Relaxed point defects in CuAlHg2S4 (I-42m)

Each is one defect in a periodic cell, named by the atoms that it adds and removes. Nearby atoms may have rearranged, and its site needn't be the most stable one. Unless it was free, the lattice is the bulk crystal's, which may come from another functional.

Al in place of one S atom (Al7Cu6Hg12S23, charge -2, atomic moments summing to 0.7 μB), loosely relaxed in r2SCAN:
48
Lattice="2.7687 -8.3061 -5.7119 2.7687 8.3061 -5.7119 8.3061 -2.7687 5.7119" pbc="T T T"
Hg 5.941 -2.433 -8.609
Hg 5.794 2.622 -8.254
S 4.309 -3.844 -7.269
S 7.019 -1.146 -6.791
S 4.095 1.335 -6.597
Al 5.412 -5.299 -5.876
Cu 8.326 -2.683 -5.668
Cu 8.538 2.602 -5.587
Al 5.517 -0.063 -5.548
Al 3.131 -6.022 -5.01
S 6.878 -4.117 -4.553
S 12.316 -4.203 -4.453
S 9.769 -1.276 -4.49
S 4.221 4.226 -4.483
S 4.115 -1.424 -4.394
S 6.915 1.328 -4.383
Hg 4.457 -8.138 -3.918
Hg 5.454 -2.936 -2.792
Hg 11.262 -2.543 -2.824
Hg 2.684 0.029 -2.793
Hg 5.551 2.77 -2.797
Hg 8.104 -5.558 -2.715
Hg 8.325 -0.013 -2.704
Hg 11.844 1.952 -2.721
S 6.696 -7.139 -1.433
S 9.743 -9.762 -1.287
S 9.603 -3.981 -1.349
S 1.448 -1.491 -1.171
S 4.049 1.479 -1.169
S 6.938 4.218 -1.206
S 6.867 -1.439 -1.129
S 9.599 1.47 -1.112
S 4.326 -4.103 -0.859
Al 8.184 -8.333 -0.279
Cu 11.176 -5.294 -0.285
Cu 10.931 5.313 -0.104
Al 8.186 2.777 0.038
Al 8.25 -2.82 0.051
Al 2.896 -2.688 0.131
Cu 5.424 -0.027 0.065
Cu 10.98 0.096 0.125
S 9.859 -7.067 0.483
S 6.783 1.458 1.229
S 7.242 -4.372 1.342
S 9.592 -1.418 1.266
S 4.075 -1.29 1.447
Hg 5.615 -2.981 2.597
Hg 8.318 0.189 2.808

Al in place of one S atom (Al7Cu6Hg12S23, charge -4, atomic moments summing to 0.5 μB), loosely relaxed in r2SCAN:
48
Lattice="2.7687 -8.3061 -5.7119 2.7687 8.3061 -5.7119 8.3061 -2.7687 5.7119" pbc="T T T"
Hg 6.062 -2.251 -8.617
Hg 5.656 2.723 -8.448
S 4.551 -3.82 -7.256
S 7.075 -1.13 -6.644
S 4.153 1.379 -6.556
Cu 3.061 -2.478 -5.987
Al 5.474 -5.333 -5.783
Cu 8.394 -2.693 -5.586
Cu 8.445 2.612 -5.636
Al 5.547 -0.025 -5.482
Al 3.122 -6.11 -5.165
S 6.945 -4.115 -4.473
S 9.813 -1.224 -4.452
S 4.208 4.242 -4.457
S 12.287 -4.221 -4.397
S 4.132 -1.361 -4.32
S 6.921 1.379 -4.318
Hg 4.56 -7.966 -3.885
Hg 11.73 1.776 -3.05
Hg 5.487 -2.916 -2.774
Hg 11.371 -2.466 -2.825
Hg 2.52 -0.014 -2.682
Hg 8.416 0.096 -2.662
Hg 5.468 2.794 -2.746
Hg 8.148 -5.521 -2.585
S 9.45 -10.015 -1.453
S 6.659 -7.138 -1.437
S 9.699 -3.922 -1.306
S 1.315 -1.549 -1.154
S 6.92 -1.426 -1.125
S 4.055 1.427 -1.146
S 6.913 4.153 -1.148
S 4.239 -4.125 -0.952
S 9.59 1.498 -0.976
Al 8.174 -8.41 -0.391
S 10.012 -7.157 -0.111
Cu 10.864 5.38 -0.075
Al 8.295 -2.801 0.073
Al 2.823 -2.7 0.057
Cu 5.439 -0.048 0.073
Al 8.127 2.739 0.141
Cu 10.974 0.075 0.195
S 7.245 -4.411 1.248
S 6.753 1.411 1.327
S 4.037 -1.353 1.363
S 9.558 -1.385 1.351
Hg 5.527 -3.072 2.427
Hg 8.235 0.201 3.063

Al in place of one Cu atom (Al7Cu5Hg12S24, charge +2), loosely relaxed in r2SCAN:
48
Lattice="2.7687 -8.3061 -5.7119 2.7687 8.3061 -5.7119 8.3061 -2.7687 5.7119" pbc="T T T"
Hg 5.657 -2.821 -8.501
Hg 8.395 -0.138 -8.479
Hg 5.417 2.864 -8.483
S 4.155 -4.169 -6.917
S 6.896 -1.371 -6.866
S 4.175 1.353 -6.89
Al 5.511 -5.557 -5.738
Cu 8.275 -2.801 -5.681
Al 5.529 -0.002 -5.675
Al 11.088 -0.018 -5.681
Cu 2.772 2.764 -5.716
Al 5.525 5.555 -5.676
S 4.123 -6.947 -4.481
S 6.855 -4.212 -4.504
S 12.477 -4.124 -4.488
S 4.155 -1.376 -4.5
S 9.691 -1.37 -4.521
S 6.912 1.38 -4.515
S 4.157 4.176 -4.508
Hg 8.286 -5.53 -2.867
Hg 5.543 -2.761 -2.856
Hg 8.255 0.004 -2.857
Hg 2.86 0.108 -2.918
Hg 5.552 2.746 -2.863
Hg 10.929 2.694 -2.942
Hg 8.239 5.405 -2.925
Hg 10.965 -2.634 -2.784
S 9.721 -9.701 -1.233
S 6.971 -6.969 -1.202
S 9.675 -4.15 -1.229
S 4.109 -4.099 -1.198
S 1.356 -1.366 -1.22
S 6.938 -1.408 -1.213
S 4.138 1.398 -1.188
S 9.681 1.401 -1.203
S 6.928 4.147 -1.194
Al 11.071 -11.071 0.002
Cu 5.531 -5.542 -0.035
Cu 11.077 -5.52 -0.011
Al 8.315 -2.773 -0.041
Cu 5.58 0.017 -0.002
Al 8.322 2.787 -0.036
S 6.935 -4.134 1.146
S 9.687 -6.931 1.191
S 4.156 -1.38 1.193
S 9.675 -1.418 1.171
S 6.96 1.447 1.191
Hg 8.428 0.096 2.75

Al in place of one Hg atom (Al7Cu6Hg11S24, charge +1), loosely relaxed in r2SCAN:
48
Lattice="2.7687 -8.3061 -5.7119 2.7687 8.3061 -5.7119 8.3061 -2.7687 5.7119" pbc="T T T"
Cu 5.556 0.076 -11.314
Hg 5.513 -2.798 -8.566
Al 5.535 2.775 -8.558
Hg 8.389 -0.099 -8.52
S 4.311 1.463 -7.136
S 4.148 -4.194 -6.892
S 6.894 -1.383 -6.92
Al 5.565 0.045 -5.763
Cu 2.818 2.768 -5.812
Al 5.483 5.505 -5.753
Cu 8.31 -2.779 -5.713
Al 11.126 -0.035 -5.653
Al 5.5 -5.511 -5.649
Cu 2.779 -2.832 -5.621
S 4.165 -1.287 -4.554
S 6.928 -4.187 -4.487
S 12.443 -4.181 -4.497
S 9.693 -1.362 -4.496
S 6.88 1.406 -4.522
S 4.158 4.146 -4.523
S 4.089 -6.76 -4.26
Hg 10.996 -2.829 -2.877
Hg 5.577 -2.708 -2.941
Hg 2.759 0.041 -2.863
Hg 8.27 0.031 -2.867
Hg 8.338 -5.569 -2.839
Hg 5.5 2.765 -2.811
Hg 8.319 5.538 -2.838
S 3.989 -4.214 -1.418
S 9.709 -9.665 -1.191
S 6.998 -6.969 -1.158
S 9.705 -4.174 -1.163
S 6.919 -1.425 -1.222
S 1.387 -1.342 -1.17
S 9.67 1.41 -1.236
S 6.946 4.127 -1.205
S 4.069 1.408 -1.142
Cu 5.486 -5.537 -0.082
Al 8.312 -2.776 -0.024
Cu 5.528 -0.007 -0.005
Al 8.311 2.759 -0.001
S 6.91 -4.143 1.147
S 9.705 -1.397 1.133
S 4.122 -1.456 1.163
S 6.939 1.39 1.189
S 9.771 -7.07 1.434
Hg 8.337 -0.014 2.812
Hg 8.244 -5.41 2.889

Hg in place of one Cu atom (Al16Cu15Hg33S64, charge +1), relaxed in r2SCAN:
128
Lattice="11.0749 11.0749 0 -11.0749 11.0749 0 0 11.0749 11.4237" pbc="T T T"
Al -2.814 2.841 0.001
Cu -5.549 5.565 0.015
Al -2.769 8.342 0
S -1.399 4.167 1.187
S -4.106 6.955 1.208
S 1.432 6.955 1.205
S -6.901 9.671 1.188
S -1.381 9.685 1.198
S 4.149 9.683 1.201
S -4.103 12.489 1.206
S 1.426 12.487 1.2
S 6.937 12.511 1.192
S -6.89 15.247 1.203
S -1.384 15.217 1.2
S 4.147 15.219 1.201
S -4.133 18.001 1.206
S 1.444 18.002 1.186
S -9.516 12.612 1.363
S -1.508 20.621 1.361
Hg -0.003 8.252 2.845
Hg -5.53 13.785 2.849
Hg -0.003 13.776 2.844
Hg -5.557 19.312 2.843
Hg -2.753 11.018 2.857
Hg 2.756 11.013 2.852
Hg 8.202 11.123 2.895
Hg 5.491 13.806 2.871
Hg 10.972 13.881 2.894
Hg -2.775 16.537 2.854
Hg 2.782 16.522 2.882
Hg -8.299 16.554 2.856
Hg 8.292 16.581 2.878
Hg 0.104 19.194 2.917
Hg 5.563 19.306 2.873
Hg 2.882 21.989 2.927
S -1.383 6.919 4.509
S -4.202 9.734 4.504
S 1.333 9.72 4.506
S 4.141 12.439 4.508
S -6.924 12.466 4.512
S -1.39 12.455 4.51
S -9.733 15.263 4.503
S -4.201 15.257 4.507
S 1.322 15.255 4.508
S 6.871 15.258 4.505
S -6.932 17.991 4.509
S -1.408 17.979 4.515
S 4.142 17.994 4.509
S -4.212 20.785 4.5
S 1.329 20.795 4.509
S -1.4 23.53 4.515
Al 0.006 5.57 5.704
Cu -2.779 8.326 5.696
Cu 2.77 8.335 5.707
Al -5.539 11.118 5.707
Al -0.004 11.105 5.703
Al 5.534 11.093 5.706
Cu -8.31 13.875 5.712
Cu -2.765 13.873 5.707
Cu 2.777 13.875 5.697
Cu 8.291 13.877 5.724
Al -5.54 16.645 5.706
Al -0.014 16.642 5.713
Al 5.533 16.645 5.71
Cu -2.773 19.415 5.708
Cu 2.768 19.406 5.717
Al -0.006 22.185 5.712
S -1.344 9.721 6.905
S -4.159 12.469 6.904
S 1.388 12.453 6.9
S -6.879 15.258 6.908
S -1.351 15.265 6.917
S 4.194 15.259 6.913
S -9.673 17.981 6.901
S -4.146 17.993 6.9
S 1.377 17.993 6.908
S 6.923 17.991 6.909
S -6.872 20.784 6.913
S -1.339 20.798 6.911
S 4.198 20.805 6.91
S -4.151 23.514 6.908
S 1.387 23.53 6.903
S -1.333 26.336 6.91
Hg 2.866 11.125 8.515
Hg 0.101 13.886 8.524
Hg 2.782 16.59 8.544
Hg 10.966 19.203 8.491
Hg 5.511 19.312 8.548
Hg 8.182 21.996 8.49
Hg -5.505 24.879 8.548
Hg -2.796 27.591 8.54
Hg -2.793 16.556 8.56
Hg -5.528 19.309 8.565
Hg -0.012 19.314 8.569
Hg -2.781 22.072 8.562
Hg 2.746 22.081 8.555
Hg -0.007 24.844 8.565
Hg 5.528 24.87 8.573
Hg 2.767 27.613 8.566
S -1.567 12.615 10.051
S -9.573 20.622 10.053
S -4.192 15.25 10.221
S 1.391 15.246 10.23
S -6.945 18 10.212
S -1.444 18.026 10.214
S 4.103 18.033 10.214
S -4.165 20.753 10.22
S 1.37 20.757 10.216
S 6.893 20.751 10.23
S -6.952 23.587 10.226
S -1.44 23.56 10.21
S 4.094 23.564 10.206
S -4.161 26.294 10.22
S 1.372 26.289 10.212
S -1.453 29.084 10.222
Hg -0.005 11.108 11.417
Al 2.805 13.922 11.419
Cu 5.539 16.642 11.411
Cu -0.005 16.666 11.422
Al -8.266 19.372 11.422
Al 2.759 19.418 11.418
Al 8.259 19.373 11.415
Cu -5.518 22.179 11.419
Cu -0.008 22.177 11.42
Cu 5.503 22.177 11.422
Al -2.767 24.944 11.42
Al 2.76 24.945 11.416
Cu -0.01 27.688 11.414

One Cu vacancy (Al16Cu15Hg32S64, charge -1), relaxed in r2SCAN:
127
Lattice="11.0749 11.0749 0 -11.0749 11.0749 0 0 11.0749 11.4237" pbc="T T T"
Al 2.813 2.838 0.016
Al 8.281 8.304 0.007
Cu 5.524 16.645 0.027
S -9.604 12.528 1.142
S -1.395 20.737 1.113
S -1.396 4.153 1.186
S -4.1 6.96 1.223
S 1.433 6.952 1.201
S -6.914 9.669 1.193
S -1.382 9.683 1.198
S 4.155 9.682 1.196
S -4.106 12.494 1.203
S 1.429 12.488 1.203
S 6.957 12.506 1.193
S -1.383 15.219 1.197
S 4.146 15.211 1.217
S -6.876 15.264 1.201
S -4.135 18.005 1.205
S 1.438 18.018 1.197
Hg -0.002 8.25 2.848
Hg -8.368 11.063 2.78
Hg -0.014 13.782 2.848
Hg -0.063 19.382 2.77
Hg -2.702 22.047 2.773
Hg 0.025 24.797 2.776
Hg -2.766 11.02 2.857
Hg 2.767 11.008 2.857
Hg -5.554 13.788 2.853
Hg 5.537 13.759 2.862
Hg -8.302 16.545 2.866
Hg 8.338 16.546 2.869
Hg -2.767 16.569 2.859
Hg 2.742 16.561 2.86
Hg -5.527 19.337 2.859
Hg 5.525 19.346 2.858
S -1.388 6.925 4.514
S -4.19 9.721 4.51
S 1.327 9.727 4.517
S -6.93 12.432 4.49
S -1.386 12.447 4.52
S 4.132 12.45 4.516
S -9.758 15.25 4.485
S 1.337 15.243 4.512
S -4.195 15.257 4.506
S 6.874 15.257 4.497
S -6.929 17.999 4.512
S -1.363 17.993 4.484
S 4.15 17.983 4.499
S -4.186 20.824 4.48
S 1.335 20.797 4.455
S -1.387 23.522 4.46
Al 0 5.567 5.704
Cu -2.765 8.336 5.729
Cu 2.754 8.335 5.728
Al -5.537 11.104 5.705
Al -0.004 11.107 5.734
Al 5.535 11.105 5.703
Cu -8.309 13.86 5.681
Cu -2.766 13.857 5.727
Cu 2.756 13.859 5.736
Cu 8.32 13.858 5.679
Al -5.538 16.645 5.704
Al 0.001 16.639 5.704
Al 5.535 16.637 5.699
Cu -2.756 19.411 5.679
Cu 2.759 19.412 5.675
Al 0.004 22.182 5.673
S -1.341 9.719 6.945
S -4.146 12.431 6.923
S 1.384 12.448 6.949
S -1.318 15.248 6.923
S -6.883 15.256 6.903
S 4.203 15.262 6.917
S -9.712 17.994 6.926
S -4.145 17.998 6.894
S 1.388 17.999 6.894
S 6.921 17.981 6.904
S -6.894 20.825 6.925
S -1.333 20.806 6.891
S 4.188 20.796 6.899
S -4.138 23.525 6.893
S 1.385 23.524 6.893
S -1.339 26.324 6.898
Hg -2.767 16.541 8.541
Hg -5.554 19.335 8.541
Hg -2.755 27.639 8.549
Hg -0.03 13.721 8.631
Hg 2.739 16.549 8.551
Hg 0.001 19.331 8.556
Hg 5.556 19.345 8.552
Hg -8.378 22.048 8.633
Hg -2.776 22.086 8.554
Hg 2.763 22.095 8.559
Hg 8.372 22.13 8.625
Hg -5.539 24.831 8.555
Hg 0.002 24.857 8.565
Hg 5.554 24.863 8.56
Hg 2.756 27.637 8.554
Hg 0.051 30.463 8.632
S 1.399 15.224 10.22
S -4.198 15.268 10.208
S -6.942 18.005 10.202
S -1.43 18.03 10.206
S 4.103 18.036 10.19
S 6.914 20.742 10.214
S -4.156 20.754 10.214
S 1.383 20.753 10.214
S -6.959 23.578 10.215
S -1.432 23.56 10.21
S 4.106 23.565 10.21
S -4.143 26.282 10.193
S 1.381 26.288 10.215
S -1.443 29.092 10.207
S -1.477 12.528 10.262
S -9.685 20.735 10.288
Al -2.812 13.916 11.393
Cu 0.004 16.628 11.413
Cu 5.552 16.641 11.382
Al -8.282 19.383 11.399
Al -2.772 19.405 11.419
Al 2.774 19.404 11.415
Cu -5.545 22.174 11.418
Cu 0.004 22.172 11.415
Cu 5.55 22.172 11.414
Al -2.769 24.948 11.415
Al 2.771 24.947 11.421
Cu -0.003 27.717 11.416

Cu in place of one Hg atom (Al16Cu17Hg31S64, charge -1), relaxed in r2SCAN:
128
Lattice="11.0749 11.0749 0 -11.0749 11.0749 0 0 11.0749 11.4237" pbc="T T T"
Al -2.73 2.808 0.044
Cu -5.524 5.569 0.014
Al -8.304 8.346 0.017
Al -2.776 8.339 0.011
Al 2.759 8.335 0.003
Al 8.315 8.344 0.002
Cu -5.56 11.104 0.029
Al -2.774 13.878 0.003
Al 2.773 13.878 0.001
Cu 0.002 16.647 0
Al 2.719 2.792 0.053
Cu -0.034 5.505 0.068
Cu -11.038 11.174 0.078
S -4.089 6.949 1.233
S 1.438 6.944 1.213
S -6.949 9.7 1.241
S -1.381 9.686 1.208
S 4.155 9.688 1.191
S -4.113 12.506 1.218
S 1.429 12.497 1.204
S 6.976 12.479 1.199
S -6.928 15.24 1.194
S -1.383 15.227 1.199
S 4.158 15.219 1.208
S -4.108 18.033 1.195
S 1.424 18.038 1.217
S -1.39 20.777 1.207
S -1.279 4.013 1.315
S -9.781 12.667 1.344
Hg -2.665 5.416 2.829
Hg -0.01 8.208 2.848
Hg 2.638 22.203 2.792
Cu -0.013 2.786 2.856
Hg -2.772 11.02 2.857
Hg 2.779 11.02 2.862
Hg -5.598 13.797 2.852
Hg -0.005 13.795 2.852
Hg 5.583 13.789 2.853
Hg -8.372 16.45 2.896
Hg -2.771 16.568 2.861
Hg 2.779 16.57 2.857
Hg -5.544 19.328 2.853
Hg 5.532 19.331 2.852
Hg 0.001 19.389 2.859
Hg -2.665 22.217 2.912
S -9.877 15.158 4.394
S -1.221 23.655 4.369
S -1.397 6.912 4.517
S -4.199 9.729 4.517
S 1.331 9.723 4.496
S -6.943 12.449 4.507
S -1.387 12.457 4.513
S 4.155 12.46 4.501
S -4.203 15.262 4.5
S 1.34 15.267 4.507
S 6.889 15.273 4.497
S -6.933 17.97 4.484
S -1.378 17.997 4.499
S 4.151 17.994 4.521
S -4.184 20.825 4.468
S 1.361 20.816 4.511
Cu 8.377 13.834 5.625
Cu -8.371 13.906 5.646
Al 0.012 5.535 5.67
Cu -2.767 8.33 5.717
Cu 2.775 8.322 5.69
Al -5.543 11.121 5.71
Al 0.001 11.105 5.709
Al 5.548 11.107 5.694
Cu -2.775 13.876 5.713
Cu 2.772 13.87 5.71
Al 5.541 16.637 5.709
Al -5.537 16.652 5.704
Al 0.002 16.653 5.71
Cu -2.765 19.428 5.689
Cu 2.767 19.415 5.719
Al -0.006 22.233 5.657
S -1.331 9.722 6.923
S -4.154 12.464 6.921
S 1.39 12.452 6.914
S -6.891 15.262 6.893
S -1.339 15.27 6.917
S 4.207 15.252 6.922
S -9.685 17.972 6.885
S -4.143 18.001 6.907
S 1.383 17.998 6.922
S 6.927 17.981 6.917
S -6.876 20.805 6.907
S -1.336 20.837 6.882
S 4.202 20.809 6.925
S -4.127 23.54 6.876
S 1.388 23.539 6.905
S -1.339 26.329 6.901
Hg 0.009 13.795 8.571
Hg 2.758 16.527 8.562
Hg -2.769 16.567 8.572
Hg -11.023 19.335 8.573
Hg -5.534 19.335 8.571
Hg -0.043 19.336 8.557
Hg 5.545 19.321 8.568
Hg -8.305 22.094 8.573
Hg -2.783 22.095 8.555
Hg 2.737 22.099 8.564
Hg 8.315 22.115 8.567
Hg -5.533 24.81 8.576
Hg -0.002 24.865 8.564
Hg 5.545 24.907 8.579
Hg -2.748 27.616 8.568
Hg 2.765 27.634 8.563
S -1.42 12.497 10.227
S 1.369 15.225 10.234
S -6.967 18.035 10.225
S -1.424 18.022 10.247
S 4.096 18.034 10.21
S -4.162 20.771 10.233
S 1.37 20.755 10.219
S 6.925 20.757 10.216
S -1.437 23.57 10.216
S 4.108 23.575 10.21
S -4.162 26.291 10.215
S 1.382 26.299 10.221
S -1.422 29.114 10.209
S -4.128 15.225 10.251
S -9.696 20.786 10.257
S -7 23.574 10.254
Cu 5.531 16.64 11.415
Cu -0.003 22.177 11.423
Cu 5.543 22.179 11.416
